Relaxed surfaces of LiRuTeO6 (P-31c)

Miller indices refer to the conventional cell with roughly a = 5.1 Å, c = 9.3 Å. A slab's termination, or an adsorbate's site, needn't be the most stable one. Unless it was free, the lattice is the bulk crystal's, which may come from another functional.

A (0001) slab (8 Li, 48 O, 8 Ru and 8 Te atoms), relaxed in r2SCAN:
72
Lattice="5.1298 0 0 0 8.8711 0 0 0 32.9825" pbc="T T F"
Li 0.011 0.008 7.932
O 1.596 2.743 8.442
O 4.512 4.439 8.445
O 1.876 0.019 8.48
O 4.171 1.593 8.477
O 1.611 6.138 8.454
O 4.215 7.266 8.478
Ru 0.011 2.973 9.505
Te 0.012 5.911 9.518
Ru 2.56 7.388 9.55
Te 2.558 1.497 9.555
O 3.276 0.018 10.586
O 0.92 1.6 10.591
O 3.47 2.858 10.563
O 0.737 4.445 10.568
O 3.507 6.017 10.56
O 0.922 7.266 10.595
Li 2.574 4.409 11.814
Li 0.011 0.031 11.889
O 4.222 1.608 13.119
O 1.643 2.829 13.123
O 4.441 4.424 13.115
O 1.653 6.047 13.114
O 4.203 7.267 13.12
O 1.872 8.862 13.122
Ru 2.577 1.475 14.174
Te 0.013 2.952 14.169
Ru 0.011 5.911 14.166
Te 2.575 7.386 14.17
O 0.933 1.61 15.224
O 3.514 2.832 15.218
O 0.714 4.426 15.219
O 3.495 6.042 15.22
O 0.944 7.265 15.217
O 3.279 8.859 15.222
Li 2.58 4.443 16.485
Li 0.011 8.866 16.495
O 1.879 0.009 17.761
O 4.209 1.604 17.761
O 1.66 2.826 17.755
O 4.445 4.448 17.757
O 1.65 6.042 17.763
O 4.229 7.265 17.76
Te 2.58 1.484 18.811
Ru 0.016 2.961 18.805
Te 0.02 5.922 18.809
Ru 2.584 7.397 18.814
O 3.281 0.012 19.865
O 0.949 1.608 19.856
O 3.501 2.828 19.86
O 0.721 4.445 19.857
O 3.521 6.04 19.86
O 0.941 7.261 19.865
Li 2.586 4.403 21.092
Li 0.018 0.027 21.166
O 4.25 1.579 22.416
O 1.67 2.837 22.389
O 4.443 4.419 22.393
O 1.667 6.043 22.385
O 4.212 7.292 22.42
O 1.852 8.864 22.411
Te 0.032 2.94 23.424
Ru 0.029 5.921 23.429
Ru 2.579 1.465 23.475
Te 2.577 7.398 23.462
O 0.994 1.695 24.538
O 3.548 2.844 24.502
O 0.713 4.419 24.499
O 3.504 6.043 24.501
O 0.978 7.17 24.525
O 3.207 8.87 24.535
Li 2.578 4.43 25.047

A (10-12) slab (8 Li, 48 O, 8 Ru and 8 Te atoms), relaxed in r2SCAN with the first 32 atoms held:
72
Lattice="5.1298 0 0 -0.0133 12.8389 0 0 0 26.378" pbc="T T F"
O 3.278 0.329 10.699
O 0.706 6.766 10.718
Ru 2.575 2.115 11.047
Te 0.003 8.544 11.057
O 1.64 3.809 11.303
O 4.212 10.233 11.3
Li 2.572 5.84 11.586
Li 0 12.259 11.586
O 0.931 1.446 11.871
O 3.504 7.87 11.868
Te 0.01 3.135 12.114
Ru 2.568 9.564 12.124
O 4.437 4.913 12.454
O 1.865 11.35 12.472
O 3.51 2.294 12.751
O 0.924 8.711 12.755
O 1.654 6.033 13.623
O 4.198 12.45 13.627
O 0.713 3.394 13.906
O 3.271 9.831 13.924
Ru 0.01 5.18 14.254
Te 2.568 11.609 14.264
O 1.661 0.459 14.507
O 4.204 6.874 14.51
Li 2.578 2.485 14.792
Li 0.007 8.904 14.792
O 3.496 4.511 15.077
O 0.939 10.935 15.075
Te 2.575 6.2 15.321
Ru 0.003 12.629 15.331
O 4.444 1.576 15.679
O 1.872 7.978 15.66
O 0.004 10.662 6.764
O 1.49 0.128 7.271
O 4.091 6.369 7.291
O 3.197 3.743 7.453
Ru 5.091 11.94 7.821
O 4.099 0.692 7.87
O 1.577 7.032 7.946
Te 2.592 5.34 8.037
Li 4.853 3.04 8.468
O 0.841 4.754 8.654
O 3.378 11.239 8.675
Te 2.527 0.079 8.888
Ru 5.12 6.503 8.891
Li 2.85 9.373 8.866
O 1.867 1.864 9.275
O 4.464 8.354 9.262
O 0.86 11.944 9.46
O 3.444 5.684 9.688
O 4.217 2.969 10.411
O 1.635 9.395 10.421
O 0.943 5.349 15.957
O 3.491 11.775 15.967
O 4.264 9.059 16.69
O 1.719 2.8 16.917
O 0.725 0.041 17.103
O 3.244 6.39 17.116
Te 0.065 1.826 17.49
Li 4.858 5.372 17.512
Ru 2.588 8.241 17.487
O 4.331 3.505 17.703
O 1.737 9.99 17.723
Li 2.855 11.704 17.91
Te 5.115 9.404 18.341
O 1.001 7.712 18.432
O 3.623 1.213 18.508
Ru 2.617 2.804 18.556
O 4.511 11.002 18.924
O 1.102 1.778 19.107
O 3.617 8.375 19.087
O 2.574 4.083 19.613

A (11-20) slab (12 Li, 72 O, 12 Ru and 12 Te atoms), relaxed in r2SCAN:
108
Lattice="8.8711 0 0 0 9.2812 0 0 0 29.112" pbc="T T F"
O 2.233 2.206 6.783
O 6.638 6.847 6.783
O 7.515 0.912 7.291
O 1.356 5.553 7.291
O 4.542 1.13 7.454
O 4.33 5.771 7.454
Te 6.244 2.002 7.962
Te 2.627 6.643 7.962
Ru 3.172 2.232 8.178
Ru 5.699 6.873 8.178
O 4.412 3.418 8.474
O 4.459 8.058 8.474
Li 0.281 4.511 8.571
Li 8.59 9.152 8.571
O 7.453 3.296 9.027
O 1.418 7.936 9.027
O 1.695 3.279 9.117
O 7.176 7.919 9.117
O 2.869 1.151 9.71
O 6.002 5.792 9.71
O 6.074 1.285 9.76
O 2.798 5.926 9.76
O 0.046 1.196 10.054
O 8.825 5.837 10.054
Te 1.527 2.259 10.702
Ru 7.434 2.333 10.677
Te 7.344 6.899 10.702
Ru 1.437 6.974 10.677
Li 4.539 0.043 10.908
Li 4.332 4.684 10.908
O 0.084 3.326 11.423
O 8.787 7.966 11.423
O 2.906 3.3 11.603
O 6.072 3.365 11.618
O 5.965 7.941 11.603
O 2.799 8.005 11.618
O 1.689 1.214 12.324
O 7.182 5.855 12.324
O 7.304 1.268 12.354
O 1.567 5.909 12.354
O 4.518 1.242 12.58
O 4.353 5.883 12.58
Li 0.052 4.606 13.209
Li 8.819 9.247 13.209
Ru 3.02 2.288 13.27
Te 5.985 2.323 13.264
Ru 5.851 6.928 13.27
Te 2.887 6.963 13.264
O 4.494 3.359 13.953
O 4.377 8 13.953
O 1.663 3.345 14.181
O 7.316 3.397 14.175
O 1.555 8.037 14.175
O 7.208 7.986 14.181
O 2.881 1.255 14.925
O 6.099 1.307 14.919
O 2.772 5.947 14.919
O 5.99 5.896 14.925
O 0.058 1.292 15.147
O 8.813 5.933 15.147
Te 1.549 2.329 15.836
Ru 7.456 2.364 15.83
Ru 1.415 7.005 15.83
Te 7.322 6.97 15.836
Li 4.486 0.045 15.891
Li 4.385 4.686 15.891
O 0.083 3.41 16.52
O 8.788 8.05 16.52
O 2.868 3.383 16.745
O 6.003 8.024 16.745
O 6.124 3.438 16.776
O 2.747 8.078 16.776
O 1.636 1.287 17.482
O 7.341 1.352 17.497
O 7.235 5.928 17.482
O 1.53 5.992 17.497
O 4.519 1.326 17.677
O 4.352 5.967 17.677
Li 0.105 4.608 18.193
Li 8.766 9.248 18.193
Ru 2.998 2.319 18.423
Te 5.963 2.393 18.398
Te 2.908 7.034 18.398
Ru 5.873 6.959 18.423
O 4.481 3.456 19.046
O 4.39 8.096 19.046
O 1.638 3.367 19.339
O 7.233 8.008 19.339
O 7.304 3.501 19.39
O 1.567 8.142 19.39
O 6.13 1.373 19.982
O 2.741 6.014 19.982
O 3.017 1.357 20.073
O 5.854 5.997 20.073
Li 4.717 0.141 20.529
Li 4.155 4.781 20.529
O 8.848 1.235 20.626
O 0.023 5.875 20.626
Ru 7.608 2.42 20.922
Ru 1.264 7.061 20.922
Te 1.808 2.65 21.137
Te 7.063 7.291 21.137
O 0.106 3.522 21.646
O 8.765 8.163 21.646
O 3.079 3.739 21.809
O 5.792 8.38 21.809
O 6.669 2.445 22.317
O 2.202 7.086 22.317

A (11-24) slab (12 Li, 72 O, 12 Ru and 12 Te atoms), relaxed in r2SCAN with the first 36 atoms held:
108
Lattice="8.8711 0 0 0 13.8446 0 0 0 23.6338" pbc="T T F"
O 8.858 1.571 10.649
O 0.013 8.493 10.649
O 2.828 1.742 10.807
O 6.042 1.734 10.793
O 2.829 8.656 10.793
O 6.043 8.664 10.807
Ru 1.473 0.345 10.957
Te 7.384 0.345 10.957
Li 0 3.806 10.957
Te 1.487 7.267 10.957
Ru 7.398 7.267 10.957
Li 0 10.729 10.957
O 2.829 5.879 11.121
O 6.043 5.871 11.108
O 2.828 12.793 11.108
O 6.042 12.801 11.121
O 0.013 6.042 11.265
O 8.858 12.964 11.265
O 4.423 3.474 12.368
O 4.448 10.396 12.368
O 1.606 3.637 12.513
O 7.264 3.645 12.526
O 1.607 10.567 12.526
O 7.265 10.56 12.513
Te 2.949 2.248 12.677
Ru 5.908 2.248 12.677
Li 4.436 5.71 12.677
Ru 2.963 9.171 12.677
Te 5.923 9.171 12.677
Li 4.436 12.632 12.677
O 1.606 0.86 12.84
O 7.264 0.852 12.827
O 1.607 7.774 12.827
O 7.265 7.782 12.84
O 4.423 1.023 12.985
O 4.448 7.945 12.985
O 6.618 2.369 6.715
O 2.253 9.291 6.715
O 0.053 4.419 6.796
O 8.819 11.341 6.796
O 2.768 4.937 7.357
O 6.234 4.977 7.359
O 2.637 11.9 7.359
O 6.103 11.859 7.357
Ru 7.541 3.509 7.53
Ru 1.33 10.431 7.53
O 3.012 2.062 7.646
Te 1.685 3.282 7.604
O 5.86 8.984 7.646
Te 7.186 10.204 7.604
O 0.133 2.164 7.844
O 8.738 9.086 7.844
Li 0.01 0.273 8.022
Li 8.861 7.196 8.022
O 4.462 6.624 8.916
O 4.409 13.547 8.916
O 1.601 6.823 9.076
O 7.288 6.765 9.095
O 1.583 13.688 9.095
O 7.27 13.746 9.076
Ru 2.957 5.392 9.195
Te 5.913 5.377 9.19
Te 2.958 12.299 9.19
Ru 5.914 12.314 9.195
Li 4.19 1.831 9.273
Li 4.681 8.753 9.273
O 7.263 3.89 9.354
O 1.576 4 9.387
O 1.608 10.812 9.354
O 7.295 10.922 9.387
O 4.429 4.152 9.489
O 4.442 11.074 9.489
O 0.007 5.364 14.145
O 8.864 12.287 14.145
O 2.859 5.516 14.247
O 6.012 12.438 14.247
O 6.044 5.626 14.28
O 2.828 12.549 14.28
Li 8.626 0.762 14.361
Ru 1.479 4.124 14.439
Te 7.393 4.139 14.444
Li 0.245 7.685 14.361
Ru 7.393 11.046 14.439
Te 1.478 11.062 14.444
O 6.018 2.751 14.538
O 2.853 9.673 14.538
O 2.835 2.693 14.558
O 6.036 9.615 14.558
O 8.845 2.892 14.718
O 0.027 9.814 14.718
Li 4.445 2.32 15.612
Li 4.426 9.242 15.612
O 4.568 0.429 15.789
O 4.303 7.351 15.789
O 7.447 0.532 15.988
Te 2.75 6.234 16.03
O 1.424 7.455 15.988
Te 6.121 13.157 16.03
Ru 5.766 6.007 16.104
Ru 3.106 12.929 16.104
O 7.073 4.539 16.275
O 1.667 4.579 16.277
O 1.798 11.461 16.275
O 7.204 11.501 16.277
O 4.383 5.097 16.838
O 4.488 12.019 16.838
O 2.183 0.224 16.92
O 6.688 7.147 16.92

A (10-13) slab (20 Li, 120 O, 20 Ru and 20 Te atoms, net moment 0.9 μB), relaxed in r2SCAN with the first 78 atoms held:
180
Lattice="10.2475 0 0 -2.5504 16.2271 0 0 0 28.2618" pbc="T T F"
O 0.927 13.184 11.469
O 6.051 13.184 11.469
Li 0.002 15.234 11.591
Li 5.126 15.234 11.591
O 1.628 1.056 11.713
O 6.751 1.056 11.713
Te 2.548 2.764 11.8
Te 7.671 2.764 11.8
O 3.259 4.569 11.819
O 8.383 4.569 11.819
O -1.621 12.184 12.169
O 3.503 12.184 12.169
O 1.638 8.338 12.29
O 6.762 8.338 12.29
Ru -0.014 1.548 12.648
Ru 5.11 1.548 12.648
O 1.852 15.951 12.637
O 6.976 15.951 12.637
O 0.925 3.263 12.735
O 6.048 3.263 12.735
Li -0.007 5.299 12.861
Li 5.117 5.299 12.861
O -0.938 7.335 12.987
O 4.186 7.335 12.987
Ru 0.001 9.05 13.074
Ru 5.124 9.05 13.074
O 0.708 10.874 13.085
O 5.832 10.874 13.085
O 3.472 2.26 13.432
O 8.596 2.26 13.432
O -0.943 14.641 13.553
O 4.181 14.641 13.553
O 1.851 6.029 13.903
O 6.975 6.029 13.903
Te 2.563 7.835 13.922
Te 7.687 7.835 13.922
O 3.483 9.542 14.009
O 8.606 9.542 14.009
Li 2.558 11.591 14.131
Li 7.682 11.591 14.131
O 1.633 13.641 14.253
O 6.757 13.641 14.253
Te 2.553 15.348 14.34
Te 7.677 15.348 14.34
O 0.691 0.927 14.358
O 5.815 0.927 14.358
O 0.935 8.542 14.709
O 6.058 8.542 14.709
O 4.194 4.696 14.83
O 9.318 4.696 14.83
O -0.716 12.308 15.176
O 4.408 12.308 15.176
Ru -0.009 14.133 15.188
Ru 5.115 14.133 15.188
O 0.93 15.847 15.275
O 6.054 15.847 15.275
Li 2.549 1.656 15.401
Li 7.673 1.656 15.401
O 1.618 3.692 15.527
O 6.742 3.692 15.527
Ru 2.557 5.407 15.614
Ru 7.68 5.407 15.614
O 3.264 7.232 15.625
O 8.388 7.232 15.625
O -1.646 14.844 15.972
O 3.477 14.844 15.972
O 1.613 10.998 16.093
O 6.737 10.998 16.093
O 4.407 2.386 16.443
O 9.531 2.386 16.443
Te -0.005 4.192 16.462
Te 5.119 4.192 16.462
O 0.915 5.899 16.549
O 6.038 5.899 16.549
Li -0.01 7.949 16.671
Li 5.114 7.949 16.671
O -0.935 9.998 16.793
O 4.189 9.998 16.793
O 2.571 1.542 7.129
O 7.635 1.496 7.089
O 1.442 15.387 7.178
O 6.545 15.351 7.156
O -1.087 14.804 7.549
O 4.059 14.673 7.678
Ru 2.486 0.089 7.918
Ru 7.6 0.053 7.905
Li 5.094 12.943 8.258
O 1.578 5.636 8.488
O 6.637 5.638 8.55
Te 7.622 15.111 8.732
O 1.909 13.252 8.8
O 6.937 13.282 8.797
Te 2.468 15.102 8.772
O 0.791 0.582 8.899
O 5.891 0.562 8.881
O 9.231 4.778 9.086
O 4.139 4.85 9.065
O 5.706 8.154 9.22
Te 0.039 6.579 9.338
O 0.751 8.245 9.277
Li 0.239 2.406 9.491
Li 5.413 2.382 9.507
Te 5.159 6.458 9.527
O 0.824 15.949 9.524
O 5.975 15.973 9.495
O 4.216 11.98 9.737
O -0.972 11.915 9.759
O 1.876 3.303 10.069
O 7.001 3.275 10.096
Ru 2.519 5.19 10.068
Ru 7.724 5.196 10.067
O 3.397 6.935 10.205
O 8.502 6.936 10.175
Li 2.319 8.748 10.409
Li 7.306 8.739 10.366
O 1.625 10.978 10.433
O 6.727 10.967 10.423
O -1.857 14.513 10.409
Ru 2.554 12.692 10.523
Ru 7.698 12.671 10.519
O 3.245 14.532 10.471
O 0.874 5.859 10.927
O 4.169 2.038 11.007
O 9.307 2.034 11.016
O 5.974 5.788 11.063
O -0.695 9.656 11.373
O 4.423 9.672 11.367
Te 0.004 11.46 11.376
Te 5.125 11.477 11.39
Te -0.009 11.721 16.885
Te 5.113 11.706 16.872
O 0.687 13.527 16.889
O 5.817 13.51 16.894
O 6.816 1.167 17.199
O 3.483 4.921 17.246
O 1.667 1.096 17.331
O 8.621 4.918 17.255
Ru 2.541 10.508 17.746
Ru 7.686 10.493 17.738
O 1.852 8.667 17.848
O 6.994 8.653 17.789
O -1.632 12.205 17.829
O 3.513 12.216 17.838
Li 2.935 14.434 17.895
Li 7.922 14.433 17.853
O 4.289 0.018 18.087
O 9.393 0.019 18.057
Ru 0.023 1.765 18.193
Ru 5.067 1.759 18.194
O 0.667 3.651 18.192
O 5.789 3.68 18.166
O 6.024 11.204 18.525
O 0.962 11.265 18.503
Te 7.631 0.496 18.734
O -0.832 7.239 18.733
Li 2.304 4.549 18.774
Li 7.378 4.571 18.754
O 4.267 7.205 18.767
Te 2.505 0.377 18.918
O -0.757 14.938 18.985
O 4.535 15.027 19.041
O 8.651 2.104 19.196
O 3.557 2.175 19.175
O 1.76 6.366 19.368
O 6.894 6.396 19.372
Te 2.616 8.066 19.528
Te 7.772 8.082 19.486
O 3.303 9.898 19.464
O 8.331 9.931 19.461
O 6.154 1.316 19.712
O 0.967 1.318 19.772
Li 5.145 10.237 20.002
Ru 0.052 6.863 20.342
Ru 5.192 6.901 20.357
O 6.18 8.509 20.582
O 1.077 8.374 20.71
O -0.03 5.39 21.098
O 3.698 7.831 21.103
O 8.792 7.785 21.084
O 5.16 5.461 21.176

A (11-22) slab (12 Li, 72 O, 12 Ru and 12 Te atoms), relaxed in r2SCAN with the first 38 atoms held:
108
Lattice="8.8711 0 0 0 10.611 0 0 0 27.8808" pbc="T T F"
Li 4.436 1.243 11.697
Li 0 6.549 11.697
O 1.607 3.148 12.508
O 7.265 3.151 12.523
O 2.828 8.453 12.508
O 6.042 8.456 12.523
O 4.448 3.258 12.713
O 8.858 8.564 12.713
Ru 2.963 4.518 12.819
Te 5.923 4.518 12.819
Ru 1.473 9.823 12.819
Te 7.384 9.823 12.819
O 8.858 0.472 12.924
O 4.448 5.777 12.924
O 2.828 0.582 13.129
O 6.042 0.579 13.114
O 1.607 5.887 13.129
O 7.265 5.884 13.114
Li 0 2.486 13.94
Li 4.436 7.792 13.94
O 2.829 4.394 14.767
O 6.043 4.391 14.752
O 1.606 9.699 14.767
O 7.264 9.696 14.752
O 0.013 4.501 14.956
O 4.423 9.807 14.956
Te 2.949 0.455 15.062
Ru 5.908 0.455 15.062
Te 1.487 5.761 15.062
Ru 7.398 5.761 15.062
O 4.423 1.715 15.168
O 0.013 7.02 15.168
O 1.606 1.822 15.357
O 7.264 1.825 15.372
O 2.829 7.128 15.357
O 6.043 7.131 15.372
Li 4.436 3.73 16.184
Li 0 9.035 16.184
O 2.18 1.399 7.13
O 2.237 6.625 7.181
O 4.4 3.225 7.943
Li 0.08 4.2 7.936
O 8.833 8.508 7.96
O 7.542 0.589 8.126
O 5.841 5.933 8.065
O 8.746 6.034 8.218
O 4.495 0.742 8.296
Te 6.186 1.766 8.301
Ru 3.143 2.067 8.338
Te 7.158 7.14 8.341
Ru 1.318 7.409 8.351
O 7.346 3.398 8.641
O 1.67 3.481 8.681
O 2.65 8.832 8.678
O 6.028 8.757 8.666
Li 8.681 0.151 9.717
Li 4.689 5.527 9.659
O 2.835 1.859 10.204
O 6.039 1.936 10.23
O 1.603 7.152 10.199
O 7.283 7.238 10.261
O 4.413 7.349 10.443
O 0.029 2.023 10.485
Te 2.941 8.617 10.545
Te 1.501 3.287 10.567
Ru 7.399 3.283 10.566
Ru 5.907 8.62 10.551
O 0.032 4.543 10.684
O 4.405 9.869 10.706
O 2.868 4.627 10.878
O 6.045 4.657 10.884
O 1.562 9.953 10.889
O 7.267 9.981 10.89
O 2.832 0.297 16.991
O 5.998 0.325 16.992
O 1.61 5.621 16.997
O 7.304 5.651 17.003
O 8.841 0.409 17.174
O 4.467 5.735 17.197
Ru 1.471 1.658 17.33
Te 7.376 1.661 17.336
Ru 2.964 6.995 17.315
Te 5.937 6.992 17.314
O 8.848 2.929 17.437
O 4.464 8.255 17.396
O 2.847 3.04 17.62
O 6.038 3.126 17.682
O 1.603 8.342 17.651
O 7.27 8.419 17.677
Li 0.251 4.752 18.22
Li 4.243 10.127 18.166
O 7.085 1.445 19.203
O 1.593 1.521 19.214
O 6.105 6.796 19.199
O 2.91 6.88 19.24
Ru 5.753 2.868 19.53
Te 2.722 3.138 19.54
Ru 7.578 8.211 19.542
Te 1.75 8.512 19.58
O 0.059 9.536 19.586
O 4.311 4.244 19.663
O 1.405 4.345 19.816
O 3.106 9.689 19.754
O 4.398 1.77 19.92
Li 4.515 6.079 19.945
O 8.835 7.053 19.938
O 6.672 3.652 20.701
O 6.615 8.879 20.75

A (21-32) slab (16 Li, 96 O, 16 Ru and 16 Te atoms), relaxed in r2SCAN with the first 60 atoms held:
144
Lattice="10.5981 0 0 -4.953 12.6262 0 0 0 27.4842" pbc="T T F"
O 1.796 0.17 11.366
Li 5.645 0.161 11.375
O 9.494 0.152 11.384
Li -2.13 6.474 11.375
O 1.719 6.482 11.366
O 4.618 6.465 11.384
Ru 1.138 4.64 11.634
Te 3.961 10.943 11.644
O 0.672 2.745 11.668
O 3.483 9.065 11.675
O 8.153 3.024 11.944
O 0.366 9.345 11.951
O -0.577 5.209 12.383
O 2.256 11.514 12.377
Ru 6.437 3.593 12.694
O 6.903 5.488 12.66
Te -1.338 9.916 12.684
O -0.861 11.795 12.652
O 2.957 1.768 12.944
O -1.919 8.081 12.944
O 5.857 1.751 12.962
Li 9.706 1.759 12.953
Li 1.93 8.072 12.953
O 5.78 8.063 12.962
Te 5.199 6.228 13.222
O -3.043 10.656 13.246
Ru -2.577 12.551 13.212
O 4.722 4.35 13.254
O 1.604 4.63 13.529
O 4.438 10.935 13.523
O 0.661 0.494 13.962
O 3.495 6.799 13.955
O 8.142 0.774 14.238
O 0.377 7.08 14.231
Te -0.1 5.201 14.262
Ru 2.722 11.505 14.272
O 7.018 3.348 14.54
O -0.681 3.367 14.522
Li 3.169 3.357 14.531
O -0.758 9.679 14.522
O 2.142 9.662 14.54
Li 5.991 9.671 14.531
Te 6.437 1.514 14.8
O -1.805 5.941 14.824
Ru -1.338 7.837 14.79
O 1.007 12.261 14.832
O 5.676 6.221 15.101
O -2.11 12.542 15.108
O 4.733 2.085 15.533
O -3.054 8.406 15.54
Te 1.138 0.487 15.84
O 1.615 2.365 15.809
O 4.427 8.685 15.817
Ru 3.961 6.79 15.85
O 3.38 4.947 16.119
O 0.481 4.964 16.1
Li 7.229 4.956 16.109
O -4.395 11.278 16.101
Li -0.546 11.269 16.109
O 3.303 11.26 16.118
O 8.51 4.966 6.567
O 3.406 2.476 7.243
O 1.805 10.866 7.314
O 6.055 6.223 7.84
O 5.333 0.706 7.907
Ru 7.69 5.361 7.936
Te 0.204 11.393 7.981
O -1.84 12.231 8.089
O 9.692 0.175 8.216
O -2.33 7.143 8.215
O -0.608 9.598 8.218
O -3.611 9.808 8.2
O 6.791 3.721 8.342
Ru 3.593 1.296 8.427
Li 2.912 9.859 8.545
Te 6.607 8.092 8.569
O 2.995 6.064 8.862
Li 0.382 3.1 8.968
O 4.779 8.352 9.195
O 1.806 1.916 9.281
O 9.302 2.454 9.468
Te 1.389 6.669 9.466
O 1.647 8.673 9.49
Ru 8.851 0.477 9.636
O 8.353 5.009 9.677
O 0.6 4.83 9.79
O 7.153 1.246 9.857
O 3.345 11.2 9.864
O 0.393 11.29 9.861
Te 7.638 3.164 10.024
Ru -0.073 9.288 10.036
Li -3.259 10.96 9.999
Li 4.117 5.027 10.096
O -0.514 7.513 10.068
O 4.098 1.527 10.25
O 6.919 7.711 10.408
O 5.956 3.676 10.814
O -1.829 9.924 10.83
Te 2.37 1.996 11.091
O 2.859 3.874 11.094
Ru 5.18 8.31 11.128
O 5.679 10.191 11.094
O 10.018 1.239 16.391
Ru -0.081 3.119 16.357
O 2.239 7.556 16.39
Te 2.729 9.434 16.393
O 6.928 1.506 16.654
O -0.857 7.754 16.67
O 8.777 3.718 17.076
O 1.001 9.903 17.234
Ru 5.172 2.142 17.448
O 5.613 3.917 17.416
Li 0.982 6.403 17.388
Li 8.357 0.469 17.486
Te -2.539 8.266 17.46
O 4.706 0.14 17.623
O 1.754 0.23 17.62
O -2.054 10.183 17.627
O 4.499 6.6 17.694
O 7.344 6.42 17.806
Ru -3.752 10.952 17.848
O 3.452 2.756 17.994
Te 3.71 4.76 18.018
O 6.395 8.975 18.016
O 3.292 9.514 18.203
O 0.32 3.078 18.29
Li 4.717 8.329 18.517
O 2.104 5.366 18.622
Li 2.186 1.571 18.938
Te 9.09 3.337 18.915
O -1.693 7.709 19.143
Ru 1.505 10.134 19.057
O 8.709 1.622 19.285
O 5.707 1.832 19.266
O 7.429 4.287 19.269
O 6.004 11.254 19.268
O 1.986 11.825 19.394
Te 4.895 0.038 19.504
Ru 8.007 6.069 19.548
O -0.956 5.207 19.644
O -0.234 10.725 19.578
O 3.293 0.565 20.17
O 1.693 8.954 20.24
O 7.187 6.463 20.917

A (11-22) slab (12 Li, 72 O, 12 Ru and 12 Te atoms, net moment 0.9 μB), relaxed in r2SCAN with the first 36 atoms held:
108
Lattice="8.8711 0 0 0 10.611 0 0 0 27.0692" pbc="T T F"
Li 4.436 3.73 11.697
Li 0 9.035 11.697
O 2.828 0.328 12.508
O 6.042 0.331 12.523
O 1.607 5.634 12.508
O 7.265 5.637 12.523
O 8.858 0.439 12.713
O 4.448 5.744 12.713
Ru 1.473 1.698 12.819
Te 7.384 1.698 12.819
Ru 2.963 7.004 12.819
Te 5.923 7.004 12.819
O 8.858 2.958 12.924
O 4.448 8.263 12.924
O 2.828 3.068 13.129
O 6.042 3.065 13.114
O 1.607 8.374 13.129
O 7.265 8.371 13.114
Li 0 4.973 13.94
Li 4.436 10.278 13.94
O 1.606 1.575 14.767
O 7.264 1.572 14.752
O 2.829 6.88 14.767
O 6.043 6.877 14.752
O 4.423 1.682 14.956
O 0.013 6.988 14.956
Te 2.949 2.942 15.062
Ru 5.908 2.942 15.062
Te 1.487 8.247 15.062
Ru 7.398 8.247 15.062
O 4.423 4.201 15.168
O 0.013 9.507 15.168
O 1.606 4.309 15.357
O 7.264 4.312 15.372
O 2.829 9.614 15.357
O 6.043 9.617 15.372
O 2.218 3.986 7.045
O 2.336 9.076 7.277
Li 4.307 1.46 7.935
O 4.462 5.764 7.943
O 0.202 0.573 7.954
O 7.476 3.132 8.027
Li 0.08 6.806 8.003
O 5.786 8.365 8.124
O 8.752 8.627 8.121
Te 7.054 9.66 8.08
O 4.52 3.294 8.179
Te 6.173 4.352 8.298
Ru 3.13 4.651 8.3
Ru 1.35 9.951 8.329
O 7.341 5.933 8.629
O 2.783 0.706 8.681
O 5.843 0.706 8.661
O 1.683 6.026 8.674
Li 8.651 2.627 9.683
Li 4.707 8.037 9.679
O 2.829 4.361 10.145
O 7.263 9.812 10.061
O 6.02 4.446 10.21
O 1.585 9.705 10.189
Ru 5.926 0.492 10.522
O 0.031 4.523 10.459
O 4.413 9.831 10.479
Te 2.963 0.494 10.582
Te 1.501 5.784 10.566
Ru 7.403 5.791 10.574
O 4.392 1.765 10.72
O 0.034 7.047 10.664
O 1.573 1.831 10.886
O 7.275 1.872 10.888
O 2.865 7.122 10.88
O 6.058 7.159 10.89
Li 0.079 0.967 16.089
Li 4.357 6.274 16.106
O 2.828 2.788 16.993
O 5.988 2.832 16.992
O 1.607 8.09 16.991
O 7.319 8.134 16.989
O 8.838 2.913 17.185
O 4.47 8.217 17.175
Ru 1.47 4.151 17.323
Te 7.364 4.159 17.336
Ru 2.965 9.457 17.325
Te 5.941 9.462 17.337
O 4.464 0.108 17.472
O 8.843 5.414 17.475
O 2.848 5.545 17.548
O 1.592 0.239 17.553
O 7.224 0.352 17.696
O 6.088 5.665 17.698
Li 4.189 1.957 18.222
Li 0.252 7.269 18.226
O 6.973 3.913 19.197
O 1.685 4.049 19.218
O 6.319 9.213 19.196
O 2.759 9.349 19.216
Ru 7.526 0.127 19.546
Te 1.657 0.364 19.469
O 0.059 1.446 19.469
Ru 5.788 5.446 19.548
Te 2.787 5.668 19.461
O 4.381 6.756 19.45
O 3.002 1.511 19.821
O 1.445 6.812 19.833
O 4.389 4.354 19.972
O 0.045 9.643 19.959
O 6.605 0.843 20.721
O 6.707 6.164 20.721
